Relaxed surfaces of AlN3Ta2 (P63/mmc)

Miller indices refer to the conventional cell with roughly a = 2.9 Å, c = 16.0 Å. A slab's termination, or an adsorbate's site, needn't be the most stable one. Unless it was free, the lattice is the bulk crystal's, which may come from another functional.

A (10-10) slab (10 Al, 30 N and 20 Ta atoms), relaxed in r2SCAN:
60
Lattice="2.9221 0 0 0 16.0158 0 0 0 28.3965" pbc="T T F"
Ta 1.461 10.582 7.558
Ta 1.461 13.442 7.558
N 0 9.159 8.347
N 0 14.865 8.347
N 0 12.012 8.38
Al 1.461 8.088 9.236
Al 1.461 15.936 9.236
N 0 1.096 9.945
N 0 6.912 9.945
Ta 0 10.592 10.044
Ta 0 13.431 10.044
N 0 4.004 10.087
Ta 1.461 2.585 10.715
Ta 1.461 5.423 10.715
N 1.461 9.17 10.889
N 1.461 12.012 10.892
N 1.461 14.854 10.889
Al 0 0.019 11.666
Al 0 7.989 11.666
N 1.461 4.004 12.442
N 1.461 1.146 12.456
N 1.461 6.862 12.456
Ta 1.461 10.577 12.577
Ta 1.461 13.446 12.577
Ta 0 2.572 13.285
Ta 0 5.435 13.285
N 0 9.133 13.394
N 0 12.012 13.413
N 0 14.891 13.394
Al 1.461 0 14.198
Al 1.461 8.008 14.198
N 0 1.125 15.002
N 0 4.004 14.983
N 0 6.883 15.002
Ta 0 10.58 15.112
Ta 0 13.443 15.112
Ta 1.461 2.569 15.819
Ta 1.461 5.438 15.819
N 1.461 9.154 15.94
N 1.461 14.87 15.94
N 1.461 12.012 15.954
Al 0 8.027 16.73
Al 0 15.997 16.73
N 1.461 1.162 17.507
N 1.461 4.004 17.505
N 1.461 6.846 17.507
Ta 1.461 10.593 17.682
Ta 1.461 13.431 17.682
N 0 12.012 18.309
Ta 0 2.584 18.353
Ta 0 5.423 18.353
N 0 9.104 18.451
N 0 14.92 18.451
Al 1.461 0.08 19.16
Al 1.461 7.928 19.16
N 0 1.151 20.049
N 0 4.004 20.016
N 0 6.857 20.049
Ta 1.461 2.574 20.839
Ta 1.461 5.434 20.839

A (20-21) slab (18 Al, 54 N and 36 Ta atoms), relaxed in r2SCAN with the first 45 atoms held:
108
Lattice="2.9221 0 0 1.461 32.1313 0 0 0 27.9502" pbc="T T F"
Ta 1.461 21.058 11.671
N 1.461 0.66 11.751
N 1.461 3.526 11.978
N 1.461 24.741 11.962
Al 2.922 15.567 12.083
N 1.461 6.393 12.204
N 1.461 27.608 12.188
N 1.461 30.475 12.415
Ta 1.461 10.077 12.495
Ta 2.922 2.028 12.706
Ta 1.461 12.942 12.722
Al 2.922 23.55 12.714
Ta 2.922 4.892 12.932
N 1.461 16.626 13.013
N 2.922 8.576 13.223
N 1.461 19.492 13.239
Al 2.922 31.533 13.344
N 2.922 11.443 13.45
N 1.461 22.359 13.466
N 2.922 14.31 13.676
Ta 1.461 26.043 13.757
Al 1.461 7.385 13.975
Ta 2.922 17.994 13.967
Ta 1.461 28.908 13.983
Ta 2.922 20.858 14.193
N 2.922 0.46 14.274
N 2.922 3.327 14.501
N 2.922 24.542 14.484
Al 1.461 15.368 14.606
N 2.922 6.194 14.727
N 2.922 27.409 14.711
N 2.922 30.276 14.937
Ta 2.922 9.878 15.018
Ta 1.461 1.829 15.228
Ta 2.922 12.742 15.244
Al 1.461 23.351 15.236
Ta 1.461 4.693 15.455
N 2.922 16.426 15.536
N 1.461 8.377 15.746
N 2.922 19.293 15.762
Al 1.461 31.334 15.867
N 1.461 11.244 15.972
N 2.922 22.16 15.989
N 1.461 14.111 16.199
Ta 2.922 25.844 16.28
Ta 1.461 10.454 7.521
Ta 1.461 13.345 7.749
N 2.922 8.974 8.199
N 2.922 11.837 8.43
Al 2.922 31.845 8.469
N 2.922 14.7 8.648
Ta 1.461 26.408 8.767
Ta 1.461 29.283 8.908
Al 1.461 7.833 9.035
N 2.922 0.817 9.248
N 2.922 24.927 9.447
N 2.922 3.706 9.63
N 2.922 6.611 9.677
Al 1.461 15.707 9.654
N 2.922 27.792 9.671
Ta 2.922 10.287 9.988
N 2.922 30.609 9.977
Ta 1.461 2.245 10.146
Ta 2.922 13.124 10.21
Al 1.461 23.779 10.283
Ta 1.461 5.074 10.357
N 2.922 16.806 10.478
N 1.461 8.801 10.729
N 1.461 11.639 10.933
N 2.922 19.691 10.912
Al 1.461 31.724 10.851
N 2.922 22.574 10.95
N 1.461 14.474 11.171
Ta 2.922 26.246 11.236
Ta 1.461 18.225 11.401
Al 2.922 7.568 11.464
Ta 2.922 29.09 11.456
Al 2.922 7.227 16.497
Ta 1.461 17.799 16.471
Ta 2.922 28.677 16.55
Ta 1.461 20.655 16.707
N 1.461 0.291 16.771
N 1.461 3.123 17.01
N 1.461 24.333 16.997
N 1.461 27.213 17.036
N 1.461 5.95 17.217
Al 2.922 15.127 17.32
N 1.461 30.092 17.468
Ta 1.461 9.708 17.612
Ta 2.922 1.642 17.739
Al 2.922 23.122 17.666
Ta 1.461 12.571 17.878
Ta 2.922 4.479 17.957
N 1.461 16.353 18.076
N 2.922 8.125 18.276
N 1.461 19.121 18.255
Al 2.922 31.195 18.298
N 2.922 10.984 18.36
N 1.461 21.985 18.502
N 2.922 13.724 18.563
Al 1.461 6.944 18.909
Ta 2.922 17.642 18.94
Ta 2.922 20.505 19.173
N 2.922 0.063 19.296
N 2.922 2.925 19.513
N 2.922 5.768 19.751
Ta 1.461 1.421 20.203
Ta 1.461 4.302 20.426

A (10-11) slab (10 Al, 30 N and 20 Ta atoms), relaxed in r2SCAN with the first 21 atoms held:
60
Lattice="2.9221 0 0 1.461 16.2144 0 0 0 27.4297" pbc="T T F"
N 1.461 14.047 11.456
N 1.461 5.874 11.872
Ta 2.922 1.483 12.033
Ta 1.461 9.524 12.449
Ta 2.922 4.321 12.481
Al 2.922 15.03 12.465
Ta 1.461 12.362 12.898
N 2.922 7.971 13.058
N 2.922 10.811 13.507
N 1.461 16.012 13.474
Al 1.461 6.725 13.715
N 2.922 2.638 13.923
N 2.922 13.652 13.955
N 2.922 5.479 14.372
Ta 1.461 1.088 14.532
Ta 2.922 9.129 14.949
Ta 1.461 3.926 14.981
Al 1.461 14.635 14.965
Ta 2.922 11.967 15.397
N 1.461 7.576 15.557
N 2.922 15.617 15.974
Ta 1.461 10.282 7.51
Al 2.922 15.725 7.629
Ta 1.461 13.14 7.867
N 2.922 8.756 8.073
N 2.922 0.549 8.488
N 2.922 11.593 8.51
Al 1.461 7.557 8.825
N 2.922 14.376 9.036
N 2.922 3.402 9.096
N 2.922 6.29 9.371
Ta 1.461 1.906 9.495
Ta 1.461 4.706 9.928
Ta 2.922 9.932 9.961
Al 1.461 15.42 9.995
Ta 2.922 12.746 10.393
N 1.461 8.394 10.587
N 1.461 0.214 10.967
N 1.461 11.209 11.006
Al 2.922 7.105 11.225
N 1.461 3.035 11.421
N 1.461 10.409 16.008
Al 2.922 6.369 16.213
N 1.461 2.24 16.404
N 1.461 13.225 16.442
N 1.461 5.042 16.834
Ta 2.922 0.692 17.009
Ta 2.922 3.517 17.454
Ta 1.461 8.755 17.52
Al 2.922 14.172 17.652
Ta 1.461 11.583 18.007
N 2.922 7.129 18.056
N 2.922 9.966 18.367
N 1.461 15.333 18.492
Al 1.461 5.907 18.596
N 2.922 12.681 18.781
N 2.922 1.866 18.888
N 2.922 4.677 19.35
Ta 1.461 0.336 19.455
Ta 1.461 3.173 19.901

A (10-12) slab (10 Al, 30 N and 20 Ta atoms), relaxed in r2SCAN:
60
Lattice="2.9221 0 0 0 16.7964 0 0 0 27.0893" pbc="T T F"
N 1.461 0.927 7.609
Ta 0 10.599 7.997
N 1.461 9.026 8.292
N 1.461 3.591 8.407
Ta 0 1.939 8.523
Al 1.461 16.118 8.548
Al 0 7.677 8.843
Ta 0 13.394 8.767
N 1.461 6.381 9.166
N 1.461 11.742 9.152
Ta 0 4.676 9.425
N 0 0.048 9.824
N 1.461 14.366 10.082
Ta 1.461 9.859 10.358
N 0 2.813 10.668
N 0 8.255 10.728
Ta 1.461 1.182 11.05
Al 1.461 6.847 11.121
Al 0 15.279 11.098
Ta 1.461 12.569 11.2
N 0 5.549 11.558
N 0 10.949 11.585
Ta 1.461 3.923 11.903
N 1.461 16.104 12.25
N 0 13.673 12.434
Ta 0 9.064 12.765
N 1.461 2.044 13.091
N 1.461 7.442 13.107
Ta 0 0.42 13.464
Al 0 6.111 13.545
Al 1.461 14.509 13.545
Ta 0 11.801 13.625
N 1.461 4.779 13.982
N 1.461 10.177 13.998
Ta 0 3.158 14.325
N 0 15.345 14.656
N 1.461 12.914 14.839
Ta 1.461 8.299 15.186
N 0 1.272 15.504
N 0 6.672 15.531
Ta 1.461 16.448 15.889
Al 1.461 5.374 15.969
Ta 1.461 11.04 16.039
Al 0 13.739 15.991
N 0 3.966 16.361
N 0 9.409 16.422
Ta 1.461 2.362 16.731
N 1.461 14.652 17.008
N 0 12.173 17.265
Ta 0 7.545 17.665
N 1.461 0.48 17.938
N 1.461 5.84 17.923
Al 0 4.544 18.247
Ta 0 15.624 18.322
Al 1.461 12.9 18.541
Ta 0 10.282 18.566
N 1.461 8.63 18.683
N 1.461 3.195 18.797
Ta 0 1.622 19.092
N 1.461 11.294 19.48
